Relaxed structures: Ni2Al3 with In on 6 of 12 Al sites

The cell and atoms relaxed within their starting symmetry. The learned potential PET-MAD chose the sites of any additives.

The crystal (Al6In6Ni8), relaxed in r2SCAN:
{"group": "C2/m", "cell": {"a": 10.429, "b": 8.286, "c": 8.86, "beta": 126.02}, "sites": [["Al", "2a", 0, 0, 0], ["Al", "2b", 0, 0.5, 0], ["Al", "4f", 0.25, 0.25, 0.5], ["Al", "4i", 0.1589, 0, 0.6582], ["In", "4i", 0.1604, 0.5, 0.6665], ["In", "8j", 0.0925, 0.2436, 0.8285], ["Ni", "4i", 0.0963, 0, 0.3433], ["Ni", "4i", 0.1072, 0.5, 0.333], ["Ni", "8j", 0.1515, 0.2556, 0.1693]]}
